Relaxed structures from a DFT study of P on Ge's site at the 30° Shockley partial in Ge (Fd-3m)

They can include metastable forms and reference structures, such as a clean host or a free molecule. Learned potentials proposed many of the starting structures, and made any amorphous part.

The defect in the dipole's cell (Ge575P, charge +1), relaxed in r2SCAN:
576
Lattice="21.4749 -19.7064 0.976 20.3655 19.7064 -0.8394 0 0 16.0607" pbc="T T T"
Ge 12.513 9.424 -0.337
Ge 28.769 10.256 -0.281
Ge 17.224 6.146 -0.163
Ge 26.49 6.965 -0.191
Ge 26.47 9.415 -0.2
Ge 14.852 10.239 -0.217
Ge 14.879 12.71 -0.192
Ge 21.941 2.86 -0.054
Ge 17.279 3.688 -0.094
Ge 24.243 3.688 -0.082
Ge 24.185 6.141 -0.138
Ge 19.546 6.959 -0.134
Ge 19.526 9.417 -0.149
Ge 21.845 10.234 -0.146
Ge 21.853 12.693 -0.114
Ge 17.221 13.516 -0.124
Ge 24.168 13.513 -0.143
Ge 24.205 15.97 -0.076
Ge 17.281 15.976 -0.044
Ge 19.62 16.807 -0.022
Ge 19.743 -0.415 0.086
Ge 15.199 0.407 0.072
Ge 22.042 0.405 0.064
Ge 12.934 -0.427 0.153
Ge 12.969 -2.898 0.286
Ge 26.888 -2.866 0.268
Ge 29.328 -6.947 0.425
Ge 10.747 -6.299 0.459
Ge 31.663 -6.09 0.527
Ge 10.74 -3.892 0.458
Ge 31.671 -3.592 0.468
Ge 8.41 -7.019 0.584
Ge 6.141 -2.896 0.702
Ge 34.042 -2.842 0.885
Ge 6.202 -0.41 0.878
Ge 3.945 0.428 0.977
Ge 41.295 -0.427 1.111
Ge 39.01 0.415 1.175
Ge 4.229 2.886 1.203
Ge 6.599 3.688 1.282
Ge 34.266 -0.399 1.361
Ge 6.646 6.155 1.369
Ge 34.569 3.776 1.502
Ge 34.588 6.213 1.542
Ge 8.995 6.941 1.58
Ge 11.345 10.27 1.641
Ge 32.277 2.98 1.697
Ge 13.711 6.138 1.747
Ge 29.959 7 1.667
Ge 29.949 9.445 1.686
Ge 9.598 -0.651 1.793
Ge 11.433 2.812 1.753
Ge 13.754 3.672 1.832
Ge 27.665 6.157 1.801
Ge 16.04 6.961 1.828
Ge 16.028 9.426 1.807
Ge 25.313 10.228 1.819
Ge 25.314 12.678 1.844
Ge 18.458 2.864 1.938
Ge 25.427 2.865 1.917
Ge 20.771 3.682 1.943
Ge 27.725 3.706 1.853
Ge 20.712 6.138 1.883
Ge 23.025 6.956 1.872
Ge 23.002 9.41 1.858
Ge 18.358 10.237 1.855
Ge 18.375 12.698 1.888
Ge 20.701 13.517 1.904
Ge 30.089 -0.399 2.025
Ge 25.548 0.411 2.021
Ge 20.752 15.976 1.978
Ge 23.075 16.806 1.957
Ge 16.286 -0.417 2.134
Ge 23.249 -0.417 2.061
Ge 11.748 0.385 2.133
Ge 18.586 0.41 2.092
Ge 18.746 -16.817 2.184
Ge 21.074 -15.986 2.165
Ge 21.135 -13.527 2.247
Ge 21.067 -3.689 2.209
Ge 16.421 -2.873 2.225
Ge 23.38 -2.871 2.213
Ge 16.529 -12.682 2.307
Ge 23.462 -12.708 2.263
Ge 16.527 -10.232 2.332
Ge 23.478 -10.247 2.296
Ge 18.838 -9.416 2.292
Ge 25.808 -9.433 2.344
Ge 18.813 -6.962 2.279
Ge 25.796 -6.969 2.323
Ge 14.173 -6.162 2.346
Ge 21.126 -6.145 2.268
Ge 14.128 -3.708 2.291
Ge 28.082 -3.683 2.32
Ge 28.125 -6.149 2.404
Ge 9.581 -3.008 2.433
Ge 30.402 -2.826 2.399
Ge 32.242 0.629 2.356
Ge 30.491 -10.279 2.51
Ge 11.897 -9.455 2.457
Ge 11.882 -7.016 2.479
Ge 32.842 -6.949 2.572
Ge 7.255 -6.217 2.611
Ge 7.277 -3.778 2.655
Ge 35.192 -6.168 2.785
Ge 7.576 0.375 2.802
Ge 35.242 -3.702 2.874
Ge 37.609 -2.899 2.949
Ge 2.829 -0.427 2.978
Ge 0.545 0.415 3.039
Ge 37.896 -0.441 3.176
Ge 35.641 0.396 3.279
Ge 7.797 2.824 3.272
Ge 35.702 2.882 3.451
Ge 10.174 6.082 3.624
Ge 33.431 7.018 3.567
Ge 10.169 3.585 3.686
Ge 31.093 3.883 3.67
Ge 31.097 6.289 3.686
Ge 12.509 6.939 3.726
Ge 12.514 9.424 3.679
Ge 28.791 10.231 3.728
Ge 26.505 6.968 3.821
Ge 26.48 9.419 3.813
Ge 14.851 10.24 3.803
Ge 14.873 12.712 3.833
Ge 14.95 2.856 3.885
Ge 28.87 2.887 3.861
Ge 17.274 3.682 3.925
Ge 24.261 3.684 3.927
Ge 17.217 6.142 3.854
Ge 24.2 6.139 3.874
Ge 19.541 6.956 3.882
Ge 19.525 9.415 3.865
Ge 21.846 10.234 3.87
Ge 21.86 12.693 3.899
Ge 17.214 13.517 3.9
Ge 24.179 13.513 3.87
Ge 24.225 15.972 3.934
Ge 28.901 0.417 4.001
Ge 21.956 2.862 3.957
Ge 17.268 15.978 3.983
Ge 19.605 16.806 4.002
Ge 19.794 -0.412 4.089
Ge 26.637 -0.417 4.079
Ge 15.074 0.404 4.122
Ge 22.093 0.408 4.067
Ge 22.209 -16.818 4.167
Ge 17.635 -15.978 4.225
Ge 24.552 -15.988 4.192
Ge 17.594 -3.692 4.232
Ge 24.557 -3.697 4.245
Ge 19.897 -2.867 4.205
Ge 12.766 -0.453 4.231
Ge 17.672 -13.521 4.294
Ge 24.616 -13.526 4.274
Ge 19.987 -12.7 4.265
Ge 26.956 -12.715 4.341
Ge 19.993 -10.242 4.296
Ge 15.369 -9.417 4.35
Ge 22.313 -9.425 4.3
Ge 15.346 -6.968 4.341
Ge 22.291 -6.967 4.285
Ge 24.613 -6.155 4.314
Ge 17.652 -6.146 4.288
Ge 12.971 -2.9 4.308
Ge 26.872 -2.865 4.286
Ge 13.071 -10.258 4.431
Ge 26.983 -10.245 4.366
Ge 29.332 -6.95 4.439
Ge 29.323 -9.433 4.488
Ge 10.7 -6.171 4.484
Ge 31.671 -6.097 4.538
Ge 10.683 -3.708 4.491
Ge 31.686 -3.603 4.474
Ge 8.409 -7.025 4.597
Ge 6.184 -2.927 4.709
Ge 6.399 -0.459 4.824
Ge 34.074 -2.859 4.877
Ge 4.096 0.407 4.941
Ge 32.312 0.635 4.923
Ge 41.227 -0.428 5.173
Ge 38.942 0.414 5.248
Ge 4.247 2.877 5.205
Ge 34.447 -0.426 5.257
Ge 6.61 3.679 5.277
Ge 6.654 6.149 5.373
Ge 34.585 3.781 5.472
Ge 34.596 6.217 5.545
Ge 32.294 2.989 5.584
Ge 9 6.939 5.59
Ge 29.953 7.017 5.733
Ge 29.946 9.453 5.734
Ge 11.344 10.271 5.657
Ge 11.402 2.794 5.783
Ge 13.7 6.126 5.767
Ge 27.662 6.158 5.825
Ge 16.032 6.952 5.845
Ge 16.026 9.418 5.822
Ge 25.315 10.223 5.834
Ge 30.266 -0.37 5.924
Ge 25.415 2.866 5.948
Ge 13.736 3.654 5.852
Ge 27.705 3.706 5.866
Ge 20.717 6.138 5.895
Ge 23.03 6.954 5.882
Ge 23.003 9.407 5.872
Ge 18.358 10.231 5.87
Ge 18.38 12.692 5.9
Ge 25.309 12.672 5.865
Ge 20.706 13.515 5.915
Ge 18.469 2.865 5.95
Ge 20.783 3.683 5.956
Ge 20.761 15.974 5.986
Ge 23.086 16.807 5.963
Ge 16.324 -0.418 6.099
Ge 23.225 -0.419 6.11
Ge 18.615 0.411 6.074
Ge 25.516 0.411 6.083
Ge 18.754 -16.819 6.216
Ge 21.077 -15.984 6.195
Ge 21.064 -3.689 6.227
Ge 16.427 -2.874 6.231
Ge 23.375 -2.872 6.231
Ge 21.133 -13.525 6.266
Ge 16.534 -12.678 6.314
Ge 23.459 -12.702 6.282
Ge 16.529 -10.229 6.346
Ge 23.48 -10.24 6.312
Ge 18.839 -9.415 6.309
Ge 18.811 -6.961 6.299
Ge 25.804 -6.96 6.337
Ge 21.124 -6.145 6.286
Ge 14.135 -3.71 6.312
Ge 28.1 -3.664 6.328
Ge 11.573 0.358 6.256
Ge 11.898 -9.46 6.442
Ge 25.811 -9.426 6.361
Ge 11.888 -7.023 6.442
Ge 14.179 -6.164 6.354
Ge 28.137 -6.136 6.414
Ge 30.433 -2.805 6.396
Ge 30.492 -10.281 6.525
Ge 32.836 -6.949 6.592
Ge 7.25 -6.23 6.633
Ge 9.548 -2.999 6.582
Ge 7.255 -3.791 6.703
Ge 35.181 -6.159 6.81
Ge 35.223 -3.689 6.905
Ge 2.898 -0.425 6.935
Ge 7.39 0.413 6.926
Ge 37.584 -2.888 6.975
Ge 0.612 0.416 7.009
Ge 37.742 -0.42 7.241
Ge 9.527 -0.646 7.256
Ge 7.761 2.847 7.304
Ge 35.44 0.449 7.358
Ge 35.658 2.914 7.463
Ge 10.165 6.086 7.643
Ge 33.435 7.019 7.574
Ge 10.151 3.592 7.707
Ge 31.15 3.711 7.679
Ge 31.144 6.169 7.692
Ge 12.504 6.94 7.742
Ge 12.513 9.424 7.694
Ge 26.496 6.961 7.839
Ge 26.474 9.411 7.832
Ge 14.852 10.239 7.817
Ge 28.776 10.243 7.752
Ge 14.879 12.71 7.843
Ge 29.076 0.445 7.949
Ge 14.965 2.855 7.895
Ge 28.87 2.891 7.869
Ge 17.28 3.688 7.935
Ge 17.225 6.146 7.868
Ge 24.191 6.139 7.894
Ge 19.547 6.959 7.896
Ge 19.526 9.417 7.881
Ge 21.846 10.233 7.884
Ge 21.854 12.692 7.916
Ge 17.22 13.516 7.907
Ge 24.169 13.512 7.887
Ge 21.951 2.861 7.98
Ge 24.257 3.686 7.953
Ge 17.28 15.977 7.986
Ge 24.205 15.969 7.954
Ge 19.62 16.808 8.01
Ge 19.746 -0.415 8.117
Ge 26.767 -0.414 8.061
Ge 15.198 0.407 8.103
Ge 22.045 0.405 8.094
Ge 22.228 -16.818 8.182
Ge 17.614 -15.98 8.243
Ge 24.567 -15.99 8.201
Ge 17.586 -3.69 8.25
Ge 19.889 -2.869 8.222
Ge 12.934 -0.427 8.183
Ge 17.663 -13.521 8.308
Ge 24.623 -13.528 8.283
Ge 19.981 -12.701 8.282
Ge 19.994 -10.242 8.312
Ge 22.315 -9.423 8.316
Ge 22.297 -6.964 8.3
Ge 17.641 -6.145 8.305
Ge 24.621 -6.149 8.328
Ge 24.565 -3.689 8.258
Ge 12.969 -2.898 8.316
Ge 26.888 -2.866 8.296
Ge 26.964 -12.723 8.351
Ge 26.985 -10.251 8.379
Ge 13.054 -10.24 8.445
Ge 15.364 -9.423 8.364
Ge 15.335 -6.972 8.359
Ge 29.323 -9.434 8.502
Ge 29.326 -6.949 8.455
Ge 10.748 -6.301 8.489
Ge 10.741 -3.894 8.489
Ge 31.664 -3.596 8.492
Ge 8.414 -7.029 8.616
Ge 31.662 -6.093 8.557
Ge 6.141 -2.897 8.731
Ge 34.033 -2.835 8.909
Ge 6.202 -0.41 8.907
Ge 3.946 0.428 9.007
Ge 41.293 -0.426 9.142
Ge 39.008 0.416 9.202
Ge 4.23 2.886 9.234
Ge 6.6 3.688 9.313
Ge 34.265 -0.388 9.383
Ge 6.646 6.156 9.399
Ge 34.571 3.78 9.511
Ge 34.59 6.218 9.561
Ge 8.995 6.942 9.61
Ge 32.272 3.006 9.736
Ge 29.964 6.993 9.707
Ge 29.951 9.44 9.731
Ge 11.346 10.271 9.672
Ge 9.598 -0.652 9.823
Ge 11.433 2.812 9.783
Ge 13.711 6.138 9.777
Ge 27.668 6.156 9.838
Ge 16.029 9.424 9.837
Ge 25.314 10.228 9.847
Ge 13.754 3.672 9.861
Ge 27.732 3.704 9.894
Ge 20.713 6.137 9.913
Ge 16.04 6.96 9.858
Ge 23.026 6.956 9.901
Ge 23.002 9.41 9.888
Ge 18.359 10.237 9.885
Ge 18.376 12.699 9.918
Ge 25.314 12.677 9.874
Ge 20.702 13.517 9.933
Ge 25.553 0.409 10.047
Ge 18.458 2.863 9.968
Ge 25.433 2.865 9.964
Ge 20.771 3.682 9.972
Ge 20.753 15.976 10.008
Ge 23.075 16.806 9.987
Ge 23.252 -0.417 10.091
Ge 30.09 -0.397 10.053
Ge 18.585 0.409 10.121
Ge 18.751 -16.818 10.226
Ge 21.078 -15.985 10.206
Ge 21.067 -3.688 10.239
Ge 23.38 -2.871 10.244
Ge 16.285 -0.418 10.164
Ge 11.747 0.385 10.163
Ge 21.136 -13.527 10.278
Ge 16.531 -12.68 10.333
Ge 23.463 -12.708 10.295
Ge 23.479 -10.246 10.327
Ge 18.839 -9.415 10.322
Ge 18.813 -6.961 10.309
Ge 21.126 -6.144 10.298
Ge 14.128 -3.708 10.322
Ge 28.08 -3.681 10.348
Ge 16.421 -2.874 10.255
Ge 16.527 -10.23 10.361
Ge 25.809 -9.432 10.375
Ge 25.797 -6.968 10.353
Ge 14.173 -6.162 10.376
Ge 28.126 -6.147 10.434
Ge 30.402 -2.825 10.425
Ge 32.238 0.659 10.374
Ge 30.492 -10.277 10.541
Ge 11.897 -9.456 10.483
Ge 11.882 -7.017 10.509
Ge 9.581 -3.009 10.462
Ge 32.843 -6.948 10.602
Ge 7.255 -6.218 10.64
Ge 7.277 -3.779 10.684
Ge 35.19 -6.157 10.817
Ge 7.577 0.375 10.832
Ge 35.234 -3.686 10.904
Ge 37.607 -2.897 10.979
Ge 2.83 -0.427 11.008
Ge 0.546 0.416 11.069
Ge 37.9 -0.44 11.206
Ge 35.641 0.392 11.303
Ge 7.799 2.824 11.302
Ge 35.678 2.873 11.465
Ge 33.437 7.026 11.587
Ge 10.171 3.585 11.716
Ge 31.111 3.875 11.734
Ge 10.175 6.082 11.654
Ge 31.109 6.296 11.742
Ge 12.514 9.425 11.71
Ge 12.51 6.94 11.756
Ge 26.502 6.971 11.85
Ge 26.477 9.421 11.845
Ge 14.851 10.242 11.832
Ge 28.787 10.239 11.76
Ge 14.949 2.856 11.914
Ge 28.873 2.875 11.916
Ge 17.217 6.141 11.884
Ge 24.197 6.14 11.906
Ge 19.54 6.957 11.911
Ge 19.525 9.416 11.895
Ge 21.845 10.235 11.899
Ge 14.874 12.715 11.861
Ge 21.86 12.694 11.928
Ge 17.214 13.517 11.929
Ge 24.178 13.514 11.899
Ge 28.898 0.408 12.031
Ge 21.949 2.862 11.989
Ge 17.272 3.681 11.953
Ge 24.252 3.685 11.959
Ge 17.268 15.979 12.012
Ge 24.225 15.973 11.964
Ge 19.606 16.807 12.032
Ge 19.792 -0.413 12.119
Ge 26.631 -0.42 12.111
Ge 22.091 0.408 12.095
Ge 22.216 -16.818 12.202
Ge 24.557 -15.987 12.226
Ge 19.895 -2.868 12.235
Ge 15.073 0.404 12.152
Ge 17.621 -15.977 12.266
Ge 17.669 -13.521 12.321
Ge 24.618 -13.525 12.305
Ge 19.987 -12.701 12.296
Ge 19.992 -10.242 12.327
Ge 22.312 -9.425 12.331
Ge 22.291 -6.967 12.316
Ge 24.614 -6.154 12.345
Ge 17.651 -6.147 12.318
Ge 17.593 -3.693 12.263
Ge 24.557 -3.697 12.276
Ge 12.97 -2.9 12.338
Ge 26.873 -2.866 12.316
Ge 12.765 -0.453 12.262
Ge 26.958 -12.714 12.372
Ge 26.985 -10.243 12.397
Ge 15.369 -9.417 12.378
Ge 15.345 -6.968 12.372
Ge 13.069 -10.251 12.461
Ge 29.324 -9.431 12.519
Ge 29.333 -6.947 12.469
Ge 10.699 -6.17 12.513
Ge 10.682 -3.707 12.521
Ge 31.68 -3.601 12.5
Ge 8.407 -7.019 12.629
Ge 31.672 -6.096 12.57
Ge 6.184 -2.926 12.737
Ge 34.059 -2.837 12.908
Ge 6.399 -0.458 12.853
Ge 4.097 0.407 12.971
Ge 32.307 0.68 12.954
Ge 41.229 -0.428 13.203
Ge 4.252 2.877 13.236
Ge 34.453 -0.395 13.299
Ge 38.944 0.414 13.278
Ge 6.614 3.679 13.307
Ge 6.656 6.15 13.403
Ge 34.551 3.768 13.503
P 32.293 2.999 13.6
Ge 34.569 6.218 13.577
Ge 9.001 6.94 13.62
Ge 11.345 10.272 13.687
Ge 11.402 2.794 13.813
Ge 13.7 6.126 13.797
Ge 29.943 7.03 13.766
Ge 29.942 9.467 13.766
Ge 13.736 3.654 13.882
Ge 27.691 3.71 13.897
Ge 20.714 6.138 13.925
Ge 27.655 6.163 13.856
Ge 16.032 6.952 13.874
Ge 23.026 6.956 13.912
Ge 16.026 9.418 13.85
Ge 23 9.409 13.902
Ge 18.358 10.231 13.9
Ge 25.311 10.226 13.864
Ge 18.38 12.693 13.93
Ge 25.307 12.675 13.896
Ge 20.707 13.515 13.945
Ge 30.253 -0.34 13.97
Ge 18.463 2.865 13.98
Ge 25.403 2.864 13.979
Ge 20.774 3.683 13.984
Ge 20.762 15.974 14.016
Ge 23.087 16.808 13.993
Ge 16.323 -0.419 14.129
Ge 23.218 -0.421 14.139
Ge 18.613 0.411 14.103
Ge 25.508 0.409 14.114
Ge 18.751 -16.819 14.247
Ge 21.077 -15.982 14.225
Ge 21.134 -13.523 14.297
Ge 16.526 -12.698 14.345
Ge 23.461 -12.699 14.313
Ge 23.482 -10.237 14.342
Ge 18.832 -9.425 14.34
Ge 18.806 -6.968 14.329
Ge 21.12 -6.15 14.317
Ge 14.134 -3.71 14.342
Ge 21.061 -3.693 14.257
Ge 16.426 -2.874 14.262
Ge 23.372 -2.875 14.262
Ge 11.573 0.359 14.286
Ge 16.517 -10.242 14.376
Ge 25.814 -9.421 14.392
Ge 25.809 -6.953 14.368
Ge 14.179 -6.163 14.384
Ge 28.144 -6.125 14.446
Ge 28.108 -3.648 14.36
Ge 30.451 -2.787 14.429
Ge 11.897 -9.456 14.473
Ge 11.886 -7.02 14.472
Ge 30.493 -10.28 14.555
Ge 32.837 -6.947 14.623
Ge 9.548 -2.998 14.612
Ge 7.247 -6.223 14.662
Ge 7.254 -3.786 14.734
Ge 35.181 -6.153 14.835
Ge 35.221 -3.679 14.931
Ge 37.585 -2.888 15.005
Ge 2.899 -0.425 14.965
Ge 0.613 0.416 15.039
Ge 7.39 0.413 14.956
Ge 9.528 -0.645 15.287
Ge 37.749 -0.421 15.272
Ge 7.762 2.847 15.336
Ge 35.446 0.44 15.407
Ge 35.628 2.903 15.508
Ge 33.44 7.027 15.616
Ge 10.152 3.592 15.738
Ge 31.169 3.706 15.692
Ge 10.165 6.086 15.674
Ge 31.152 6.18 15.704
Ge 12.504 6.94 15.773
Ge 14.964 2.856 15.926
Ge 28.87 2.883 15.88
Ge 29.059 0.441 15.996
Ge 26.751 -0.415 16.093
Ge 22.231 -16.818 16.209
Ge 24.57 -15.989 16.229
Ge 17.594 -15.98 16.261
Ge 17.659 -13.523 16.343
Ge 24.625 -13.527 16.313
Ge 19.98 -12.703 16.312
Ge 19.992 -10.244 16.342
Ge 22.313 -9.424 16.346
Ge 22.296 -6.965 16.33
Ge 17.64 -6.146 16.335
Ge 17.585 -3.691 16.28
Ge 24.564 -3.689 16.288
Ge 19.887 -2.87 16.252
Ge 26.965 -12.722 16.381
Ge 26.986 -10.249 16.409
Ge 15.364 -9.423 16.397
Ge 15.334 -6.972 16.389
Ge 24.62 -6.149 16.358
Ge 13.053 -10.233 16.478
Ge 29.323 -9.432 16.532
